Relaxed structures from a DFT study of these cases:
- the reaction CF3COOH → O2CCF3* + H* (opening one of the surface's Si-O bonds) on methylated amorphous SiO2 (a model of SiOCH), with 2.8 Si-CH3 and 1.4 OH per nm²
- the reaction CF3COOH → C2HO2F3(CH3)* (in which the surface's Si-C bond parts, with what it took from the surface in brackets) on methylated amorphous SiO2 (a model of SiOCH), with 2.8 Si-CH3 and 1.4 OH per nm²
- the reaction OH* + CF3COOH → O2CCF3* + H2O on methylated amorphous SiO2 (a model of SiOCH), with 2.8 Si-CH3 and 1.4 OH per nm²
- CF3COOH adsorbed on methylated amorphous SiO2 (a model of SiOCH), with 2.8 Si-CH3 and 1.4 OH per nm²

They can include metastable forms and reference structures, such as a clean host or a free molecule. Learned potentials proposed many of the starting structures, and made any amorphous part.

A slab (C6F3H19O57Si29), relaxed in r2SCAN+rVV10 with the first 34 atoms held:
114
Lattice="12.0481 0 0 -0.1842 12.0409 0 0 0 30" pbc="T T F"
H 6.495 8.504 6
H 1.397 2.37 6.221
H 5.891 4.253 6.189
H 11.44 11.547 6.235
O 0.269 11.591 6.618
O 0.771 2.226 6.933
O 8.161 3.645 7.092
H 10.633 4.226 7.212
Si 6.606 3.958 7.436
Si 6.571 8.685 7.449
Si 0.771 0.764 7.654
O 7.192 10.182 7.744
H 2.94 4.14 7.884
Si 9.444 3.98 8.027
O 5.941 2.668 8.148
O 7.549 7.546 8.092
O 5.076 8.57 8.086
O 2.237 0.405 8.21
O 6.488 5.182 8.481
O 9.145 0.083 8.704
O 11.695 0.874 8.784
O 9.067 5.368 8.81
O 3.884 10.753 8.875
O 9.703 2.679 8.951
Si 7.654 6.183 8.968
Si 7.948 10.878 9.001
Si 3.326 0.06 9.346
Si 10.2 1.178 9.301
Si 4.285 9.267 9.312
O 8.806 9.659 9.647
O 2.968 8.441 9.835
O 6.863 11.426 10.101
O 5.329 9.28 10.562
O 2.308 11.819 10.685
Si 3.014 4.297 9.331
O 3.006 5.892 9.468
O 4.474 1.164 9.66
Si 5.365 2.515 9.667
O 4.385 3.747 9.989
O 1.805 3.591 10.153
O 7.307 6.46 10.516
Si 2.85 7.023 10.58
O 6.541 2.628 10.802
O 10.326 1.091 10.905
Si 9.201 9.48 11.214
O 1.41 6.79 11.293
O 10.677 10.024 11.491
O 11.733 3.263 11.553
O 4.14 7.028 11.576
Si 1.309 3.31 11.672
O 9.018 7.967 11.718
Si 7.089 11.466 11.715
Si 10.472 2.339 11.923
O 9.042 3.154 11.88
Si 4.97 8.399 11.92
Si 7.574 2.412 12.032
Si 7.674 7.089 11.952
Si 2.009 0.285 12.138
O 7.934 0.848 12.06
O 8.179 10.356 12.098
O 1.966 1.921 12.22
O 0.313 11.821 12.309
O 6.412 7.964 12.515
O 1.696 4.571 12.645
O 5.862 11.268 12.744
Si 1.162 6.117 12.755
Si 11.451 10.596 12.786
O 3.985 9.233 12.882
O 8.003 5.961 13.034
O 2.76 11.592 13.229
O 0.274 9.344 13.299
O 10.767 1.812 13.42
O 11.701 6.116 13.357
O 7.056 2.763 13.528
H 9.197 3.897 13.718
O 1.934 7.162 13.746
O 10.413 11.232 13.897
Si 3.351 10.271 13.964
Si 10.258 0.683 14.442
Si 1.139 8.467 14.359
Si 5.951 11.25 14.412
O 9.162 4.267 14.61
Si 8.501 5.766 14.575
H 7.031 9.12 14.738
H 8.266 10.367 14.71
O 8.738 0.999 14.807
O 6.196 0.736 14.923
Si 7.342 1.873 14.901
Si 11.305 6.466 14.939
O 2.267 9.486 14.888
O 9.714 6.795 14.958
O 4.527 10.707 14.956
C 7.263 10.137 15.056
O 1.087 0.349 15.284
H 6.233 5.451 15.438
O 0.063 7.838 15.388
H 11.411 4.151 15.749
C 7.1 6.045 15.728
H 6.811 7.097 15.691
O 11.039 0.902 15.908
H 0.878 5.025 16.05
C 0.287 0.706 16.099
C 11.836 5.105 16.055
H 7.248 10.164 16.149
C 7.24 2.767 16.495
H 6.322 3.349 16.567
H 8.093 3.413 16.679
H 7.358 5.81 16.761
H 11.529 5.304 17.085
H 7.205 2.003 17.275
C 0.665 1.019 17.564
F 1.952 0.78 17.78
F 0.418 2.311 17.835
F 11.99 0.272 18.407

A slab (C6F3H21O58Si29), relaxed in r2SCAN+rVV10 with the first 34 atoms held:
117
Lattice="12.0481 0 0 -0.1842 12.0409 0 0 0 30" pbc="T T F"
H 6.495 8.504 6
H 1.397 2.37 6.221
H 5.891 4.253 6.189
H 11.44 11.547 6.236
O 0.269 11.59 6.618
O 0.771 2.226 6.933
O 8.161 3.645 7.092
H 10.634 4.226 7.212
Si 6.606 3.958 7.436
Si 6.571 8.685 7.449
Si 0.771 0.764 7.654
O 7.192 10.182 7.744
H 2.94 4.14 7.884
Si 9.444 3.98 8.027
O 5.941 2.668 8.148
O 7.549 7.546 8.092
O 5.076 8.57 8.086
O 2.237 0.405 8.21
O 6.488 5.182 8.481
O 9.145 0.083 8.704
O 11.695 0.874 8.784
O 9.067 5.368 8.81
O 3.884 10.753 8.875
O 9.703 2.679 8.951
Si 7.654 6.183 8.968
Si 7.948 10.878 9.001
Si 3.326 0.06 9.347
Si 10.2 1.178 9.301
Si 4.285 9.267 9.312
O 8.806 9.659 9.647
O 2.968 8.441 9.835
O 6.863 11.426 10.101
O 5.329 9.28 10.562
O 2.308 11.819 10.685
Si 3.012 4.291 9.332
O 2.996 5.885 9.479
O 4.472 1.166 9.663
Si 5.372 2.515 9.68
O 4.385 3.749 9.991
O 1.803 3.575 10.147
O 7.274 6.483 10.504
Si 2.839 7.025 10.582
O 10.335 1.085 10.903
O 6.509 2.628 10.857
Si 9.188 9.447 11.219
O 1.396 6.799 11.295
O 11.718 3.274 11.548
O 10.685 9.933 11.506
O 4.123 7.04 11.588
Si 1.287 3.307 11.662
Si 7.096 11.466 11.709
O 9.035 3.158 11.785
O 8.963 7.939 11.756
Si 10.448 2.348 11.921
Si 4.928 8.431 11.917
Si 7.592 7.1 11.955
Si 1.987 0.278 12.13
O 7.916 0.846 12.09
Si 7.603 2.423 12.055
O 8.195 10.362 12.091
O 1.924 1.91 12.219
O 0.316 11.757 12.32
O 6.367 8.028 12.522
O 1.704 4.568 12.629
O 5.846 11.224 12.701
Si 1.177 6.114 12.757
O 3.91 9.27 12.84
Si 11.437 10.539 12.799
O 7.719 5.943 13.058
H 5.164 4.348 13.218
O 2.714 11.635 13.284
O 10.736 1.804 13.404
O 11.733 6.115 13.401
O 0.251 9.295 13.365
O 7.198 2.787 13.591
O 1.978 7.154 13.737
O 10.424 11.208 13.893
Si 3.34 10.294 13.962
H 4.526 5.723 14.131
C 5.24 4.897 14.156
Si 6.926 5.576 14.429
Si 1.177 8.439 14.389
Si 5.958 11.255 14.364
Si 10.333 0.673 14.49
H 7.119 9.173 14.666
H 8.289 10.479 14.69
O 6.204 0.753 14.815
O 8.797 0.965 14.861
Si 7.409 1.828 14.939
O 2.274 9.502 14.903
O 4.538 10.717 14.927
H 4.946 4.225 14.965
Si 11.435 6.386 15.013
C 7.296 10.189 15.016
O 9.841 6.643 15.12
O 6.562 7.003 15.311
O 7.955 4.798 15.393
H 8.819 5.257 15.366
O 0.189 7.758 15.475
H 11.486 4.027 15.688
O 11.199 0.879 15.843
H 9.407 7.14 15.843
H 1.022 4.778 15.875
H 11.995 0.363 15.972
C -0.051 4.941 16
H 7.268 10.206 16.108
C 6.948 7.384 16.502
C 7.249 2.501 16.64
H 6.409 3.183 16.761
F 4.875 8.509 16.814
O 8.073 7.514 16.916
H 8.145 3.002 16.992
H 11.805 5.091 17.064
H 7.062 1.623 17.265
C 5.729 7.672 17.408
F 5.086 6.511 17.639
F 6.097 8.19 18.573

A slab (C6F3H21O58Si29), relaxed in r2SCAN+rVV10 with the first 34 atoms held:
117
Lattice="12.0481 0 0 -0.1842 12.0409 0 0 0 30" pbc="T T F"
H 6.495 8.504 6
H 1.397 2.37 6.221
H 5.891 4.253 6.189
H 11.44 11.547 6.236
O 0.269 11.59 6.618
O 0.771 2.226 6.933
O 8.161 3.645 7.092
H 10.634 4.226 7.212
Si 6.606 3.958 7.436
Si 6.571 8.685 7.449
Si 0.771 0.764 7.654
O 7.192 10.182 7.744
H 2.94 4.14 7.884
Si 9.444 3.98 8.027
O 5.941 2.668 8.148
O 7.549 7.546 8.092
O 5.076 8.57 8.086
O 2.237 0.405 8.21
O 6.488 5.182 8.481
O 9.145 0.083 8.704
O 11.695 0.874 8.784
O 9.067 5.368 8.81
O 3.884 10.753 8.875
O 9.703 2.679 8.951
Si 7.654 6.183 8.968
Si 7.948 10.878 9
Si 3.326 0.06 9.346
Si 10.2 1.178 9.301
Si 4.285 9.267 9.312
O 8.806 9.659 9.647
O 2.968 8.441 9.835
O 6.863 11.426 10.101
O 5.329 9.28 10.562
O 2.308 11.819 10.685
Si 3.016 4.297 9.332
O 3.021 5.892 9.473
O 4.475 1.161 9.662
Si 5.368 2.513 9.67
O 4.383 3.742 9.992
O 1.801 3.6 10.151
O 7.311 6.46 10.517
Si 2.849 7.024 10.582
O 6.538 2.626 10.808
O 10.323 1.084 10.903
Si 9.202 9.483 11.215
O 1.406 6.789 11.286
O 11.728 3.252 11.546
O 10.674 10.038 11.495
O 4.13 7.042 11.591
Si 1.299 3.316 11.668
O 9.029 7.967 11.716
Si 7.093 11.47 11.712
Si 10.467 2.325 11.935
O 9.042 3.152 11.873
Si 4.984 8.397 11.921
Si 7.578 2.414 12.038
Si 7.69 7.083 11.951
Si 1.999 0.297 12.127
O 7.932 0.847 12.063
O 8.164 10.344 12.098
O 1.973 1.93 12.216
O 0.311 11.839 12.339
O 6.423 7.955 12.513
O 1.688 4.576 12.643
O 5.855 11.279 12.739
Si 1.155 6.122 12.752
Si 11.427 10.617 12.802
O 4.034 9.247 12.914
O 8.02 5.956 13.033
O 2.744 11.601 13.23
O 0.273 9.368 13.304
O 10.756 1.813 13.423
O 11.697 6.123 13.358
O 7.06 2.76 13.535
O 1.928 7.178 13.734
H 9.234 3.88 13.755
Si 3.34 10.278 13.949
O 10.403 11.252 13.9
Si 1.128 8.476 14.354
Si 5.963 11.268 14.395
Si 10.311 0.711 14.53
O 9.152 4.26 14.64
Si 8.503 5.76 14.581
H 7.011 9.111 14.682
H 8.241 10.366 14.74
O 8.752 1.007 14.827
O 6.212 0.74 14.932
Si 7.374 1.881 14.914
Si 11.307 6.464 14.945
O 2.275 9.486 14.884
O 9.716 6.789 14.968
C 7.229 10.115 15.047
O 4.491 10.795 14.964
H 6.225 5.464 15.425
O 0.064 7.84 15.39
C 7.094 6.054 15.719
H 6.814 7.108 15.676
H 11.445 4.142 15.754
O 11.097 0.909 15.911
O 1.811 0.466 15.968
H 0.009 0.767 15.959
H 0.897 5.042 16.049
C 11.854 5.106 16.055
H 7.183 10.107 16.139
H 3.942 11.93 16.162
C 7.211 2.777 16.501
H 6.304 3.381 16.529
H 8.07 3.402 16.726
C 2.624 0.895 16.752
H 7.342 5.82 16.754
O 3.88 0.552 16.86
H 11.548 5.301 17.086
H 7.119 2.017 17.28
F 2.972 3.108 17.515
F 0.982 2.28 17.743
C 2.278 1.991 17.786
F 2.589 1.594 19.023

A slab (C4H20O56Si29), relaxed in r2SCAN+rVV10 with the first 34 atoms held:
109
Lattice="12.0481 0 0 -0.1842 12.0409 0 0 0 30" pbc="T T F"
H 6.495 8.504 6
H 1.397 2.37 6.221
H 5.891 4.253 6.189
H 11.44 11.547 6.236
O 0.269 11.59 6.618
O 0.771 2.226 6.933
O 8.161 3.645 7.092
H 10.634 4.226 7.212
Si 6.606 3.958 7.436
Si 6.571 8.685 7.449
Si 0.771 0.764 7.654
O 7.192 10.182 7.744
H 2.94 4.14 7.884
Si 9.444 3.98 8.027
O 5.941 2.668 8.148
O 7.549 7.546 8.092
O 5.076 8.57 8.086
O 2.237 0.405 8.21
O 6.488 5.182 8.481
O 9.145 0.083 8.704
O 11.695 0.874 8.784
O 9.067 5.368 8.81
O 3.884 10.753 8.875
O 9.703 2.679 8.951
Si 7.654 6.183 8.968
Si 7.948 10.878 9
Si 3.326 0.06 9.346
Si 10.2 1.178 9.301
Si 4.285 9.267 9.312
O 8.806 9.659 9.647
O 2.968 8.441 9.835
O 6.863 11.426 10.101
O 5.329 9.28 10.562
O 2.308 11.819 10.685
Si 3.015 4.298 9.331
O 3.013 5.893 9.467
O 4.473 1.163 9.661
Si 5.366 2.514 9.669
O 4.383 3.745 9.99
O 1.802 3.6 10.151
O 7.306 6.463 10.516
Si 2.851 7.023 10.579
O 6.536 2.624 10.809
O 10.323 1.087 10.904
Si 9.204 9.48 11.212
O 1.408 6.792 11.287
O 11.726 3.259 11.542
O 10.683 10.025 11.477
O 4.136 7.032 11.582
Si 1.298 3.315 11.667
O 9.019 7.967 11.719
Si 7.093 11.465 11.714
Si 10.465 2.334 11.926
O 9.038 3.156 11.868
Si 4.968 8.402 11.919
Si 7.577 2.412 12.036
Si 7.674 7.091 11.951
Si 2.006 0.293 12.134
O 7.931 0.846 12.07
O 8.179 10.352 12.095
O 1.966 1.928 12.213
O 0.314 11.831 12.333
O 6.409 7.964 12.517
O 1.682 4.575 12.644
Si 1.155 6.124 12.75
O 5.862 11.26 12.74
Si 11.434 10.604 12.784
O 3.975 9.247 12.869
O 8.003 5.96 13.033
O 11.692 6.132 13.347
O 0.27 9.353 13.292
O 2.738 11.614 13.259
O 10.754 1.82 13.418
O 7.071 2.764 13.537
O 1.926 7.17 13.742
H 9.207 3.882 13.752
O 10.393 11.238 13.873
Si 3.352 10.279 13.959
Si 1.133 8.478 14.352
Si 5.964 11.242 14.406
Si 10.317 0.689 14.493
O 9.165 4.276 14.634
Si 8.497 5.771 14.575
H 7.07 9.115 14.697
H 8.28 10.389 14.727
O 6.228 0.725 14.92
O 8.782 1.036 14.855
Si 7.37 1.87 14.907
Si 11.298 6.481 14.927
O 2.265 9.496 14.883
O 4.532 10.711 14.949
O 9.707 6.804 14.957
C 7.274 10.128 15.046
H 6.226 5.46 15.429
O 0.059 7.846 15.385
H 11.495 4.149 15.64
C 7.091 6.055 15.721
H 6.803 7.108 15.678
O 11.255 0.755 15.81
C 11.835 5.107 16.031
H 0.877 5.095 16.103
H 7.238 10.129 16.139
H 11.176 1.522 16.379
C 7.204 2.776 16.493
H 6.274 3.345 16.53
H 8.037 3.442 16.697
H 7.343 5.824 16.756
H 11.437 5.237 17.04
H 7.154 2.02 17.281

A slab (C6F3H21O58Si29), relaxed in r2SCAN+rVV10 with the first 34 atoms held:
117
Lattice="12.0481 0 0 -0.1842 12.0409 0 0 0 30" pbc="T T F"
H 6.495 8.504 6
H 1.397 2.37 6.221
H 5.891 4.253 6.189
H 11.44 11.547 6.236
O 0.269 11.59 6.618
O 0.771 2.226 6.933
O 8.161 3.645 7.092
H 10.634 4.226 7.212
Si 6.606 3.958 7.436
Si 6.571 8.685 7.449
Si 0.771 0.764 7.654
O 7.192 10.182 7.744
H 2.94 4.14 7.884
Si 9.444 3.98 8.027
O 5.941 2.668 8.148
O 7.549 7.546 8.092
O 5.076 8.57 8.086
O 2.237 0.405 8.21
O 6.488 5.182 8.481
O 9.145 0.083 8.704
O 11.695 0.874 8.784
O 9.067 5.368 8.81
O 3.884 10.753 8.875
O 9.703 2.679 8.951
Si 7.654 6.183 8.968
Si 7.948 10.878 9.001
Si 3.326 0.06 9.347
Si 10.2 1.178 9.301
Si 4.285 9.267 9.312
O 8.806 9.659 9.647
O 2.968 8.441 9.835
O 6.863 11.426 10.101
O 5.329 9.28 10.562
O 2.308 11.819 10.685
Si 3.015 4.298 9.331
O 3.021 5.894 9.464
O 4.475 1.162 9.662
Si 5.367 2.513 9.671
O 4.382 3.743 9.991
O 1.8 3.607 10.156
O 7.304 6.462 10.516
Si 2.856 7.022 10.577
O 6.534 2.625 10.814
O 10.315 1.083 10.904
Si 9.208 9.48 11.21
O 1.413 6.792 11.282
O 11.72 3.253 11.537
O 10.69 10.016 11.47
O 4.14 7.031 11.581
Si 1.29 3.315 11.668
O 9.018 7.967 11.721
Si 7.093 11.462 11.715
Si 10.461 2.326 11.931
O 9.037 3.156 11.877
Si 7.671 7.095 11.948
Si 4.966 8.404 11.919
Si 7.575 2.41 12.043
Si 2.004 0.295 12.134
O 7.924 0.844 12.075
O 8.184 10.352 12.093
O 1.964 1.93 12.212
O 0.312 11.834 12.329
O 6.407 7.965 12.518
O 1.66 4.577 12.649
Si 1.152 6.129 12.744
O 5.864 11.246 12.739
Si 11.434 10.604 12.779
O 3.969 9.247 12.866
O 8 5.962 13.033
O 11.673 6.175 13.311
O 0.279 9.358 13.284
O 2.736 11.616 13.26
O 10.748 1.814 13.419
O 7.082 2.765 13.549
O 1.921 7.169 13.742
H 9.192 3.882 13.765
O 10.382 11.226 13.86
Si 3.353 10.281 13.96
Si 1.138 8.485 14.346
Si 5.97 11.231 14.406
Si 10.335 0.675 14.505
O 9.154 4.296 14.641
Si 8.47 5.798 14.58
H 7.072 9.105 14.7
H 8.284 10.378 14.716
O 6.234 0.715 14.913
O 8.794 1.038 14.861
Si 7.378 1.857 14.916
Si 11.282 6.527 14.872
O 9.698 6.815 14.949
O 2.267 9.497 14.885
O 4.536 10.705 14.947
C 7.281 10.119 15.045
H 6.194 5.497 15.395
O 0.047 7.855 15.369
O 11.826 5.262 15.723
C 7.062 6.072 15.717
H 6.79 7.13 15.699
O 11.283 0.746 15.799
H 10.175 3.66 15.881
H 7.255 10.125 16.137
H 11.272 1.61 16.246
C 7.18 2.768 16.496
H 6.252 3.34 16.5
H 1.422 3.437 16.472
O 10.835 3.362 16.546
H 7.3 5.809 16.747
H 8.003 3.43 16.751
C 11.656 4.455 16.847
H 7.099 2.012 17.281
C 0.954 3.95 17.311
H 1.583 4.783 17.62
F 9.696 5.594 17.591
C 10.956 5.269 17.959
H 0.831 3.256 18.14
F 11.604 6.411 18.219
F 10.873 4.566 19.092
